Relaxed structures: P63/mmc Ru(0001) on P6/mmm SrPd5(0001)

4 cells of Ru(0001) on 1 of SrPd5(0001), with [2-1-10] along [11-20]; the film is strained by −0.2% and −0.2% in the plane and +0.2% along its normal. The learned potential PET-MAD placed the film on the substrate, for up to three pairs of terminations. DFT then relaxed up to 6 Å on each side of the interface, with the rest of the substrate held and the rest of the film rigid, and the same atoms of each slab alone.

The interface (Pd15Ru24Sr3), relaxed in r2SCAN+rVV10:
42
Lattice="5.3874 0 0 -2.6937 4.6656 0 0 0 38.4" pbc="T T F"
Pd 2.695 1.562 7.357
Pd 0 3.116 7.358
Sr -0.001 0.004 7.66
Pd 2.694 0.002 9.566
Pd -1.346 2.334 9.568
Pd 1.347 2.333 9.567
Pd 2.694 1.556 11.741
Pd 0 3.112 11.742
Sr 5.386 0.001 11.816
Pd 1.344 2.333 13.923
Pd 4.037 2.335 13.923
Pd -0.005 4.665 13.923
Pd 2.692 1.551 16.121
Pd 0.005 3.102 16.119
Sr 2.693 4.66 16.154
Pd 1.336 2.33 18.321
Pd 4.038 2.328 18.322
Pd -0.004 4.658 18.322
Ru -0.001 1.532 20.513
Ru 2.69 1.547 20.518
Ru -1.358 3.884 20.512
Ru 1.357 3.884 20.514
Ru 1.348 2.321 22.562
Ru 4.039 2.322 22.564
Ru 0 4.657 22.564
Ru 2.695 4.654 22.571
Ru -0.01 1.548 24.699
Ru 2.684 1.55 24.687
Ru -1.358 3.883 24.697
Ru 1.338 3.883 24.699
Ru 1.347 2.322 26.832
Ru 4.04 2.322 26.832
Ru 0 4.654 26.832
Ru 2.693 4.654 26.832
Ru 0.001 1.546 28.986
Ru 2.694 1.546 28.986
Ru -1.346 3.878 28.986
Ru 1.348 3.878 28.986
Ru 1.348 2.322 31.04
Ru 4.042 2.322 31.04
Ru 0.001 4.654 31.04
Ru 2.695 4.654 31.04

The strained slab of P63/mmc Ru(0001) alone (Ru24), relaxed in r2SCAN+rVV10:
24
Lattice="5.3874 0 0 -2.6937 4.6656 0 0 0 24" pbc="T T F"
Ru -0.01 1.542 6.761
Ru 2.684 1.542 6.761
Ru -1.356 3.874 6.761
Ru 1.337 3.874 6.761
Ru 1.341 2.317 8.798
Ru 4.035 2.317 8.798
Ru -0.006 4.65 8.798
Ru 2.688 4.65 8.798
Ru -0.013 1.543 10.928
Ru 2.681 1.543 10.928
Ru -1.359 3.876 10.928
Ru 1.334 3.876 10.928
Ru 1.339 2.318 13.059
Ru 4.033 2.318 13.059
Ru -0.008 4.651 13.059
Ru 2.686 4.651 13.059
Ru -0.007 1.542 15.212
Ru 2.687 1.542 15.212
Ru -1.354 3.875 15.212
Ru 1.34 3.875 15.212
Ru 1.341 2.318 17.267
Ru 4.034 2.318 17.267
Ru -0.006 4.651 17.267
Ru 2.687 4.651 17.267

The interface (Pd15Ru24Sr3), relaxed in r2SCAN+rVV10:
42
Lattice="5.3874 0 0 -2.6937 4.6656 0 0 0 38.4" pbc="T T F"
Pd 2.693 0.004 7.302
Pd -1.344 2.333 7.302
Pd 1.345 2.335 7.303
Sr 0.004 0.004 9.403
Pd 2.697 1.56 9.497
Pd 0.006 3.114 9.499
Pd 2.693 0 11.661
Pd -1.343 2.329 11.66
Pd 1.347 2.331 11.663
Sr -2.692 4.663 13.707
Pd 2.685 1.558 13.859
Pd 0.012 3.102 13.854
Pd -1.342 2.33 16.052
Pd 1.346 2.33 16.061
Pd 0.002 4.658 16.053
Sr -2.69 4.661 17.678
Pd 2.693 1.551 18.302
Pd 0.007 3.101 18.37
Ru 2.678 0.047 20.553
Ru 1.393 2.292 20.557
Ru 3.983 2.304 20.554
Ru 2.681 4.658 20.666
Ru 1.353 0.772 22.647
Ru 4.014 0.779 22.646
Ru -0.006 3.101 22.646
Ru 2.69 3.086 22.647
Ru 1.33 2.329 24.767
Ru 4.032 2.329 24.771
Ru -0.013 4.654 24.772
Ru 2.679 4.66 24.777
Ru 1.342 0.767 26.908
Ru 4.035 0.767 26.908
Ru -0.005 3.099 26.908
Ru 2.688 3.099 26.908
Ru 1.342 2.323 29.061
Ru 4.036 2.323 29.061
Ru -0.004 4.656 29.061
Ru 2.689 4.656 29.061
Ru 1.343 0.766 31.116
Ru 4.037 0.766 31.116
Ru -0.004 3.099 31.116
Ru 2.69 3.099 31.116
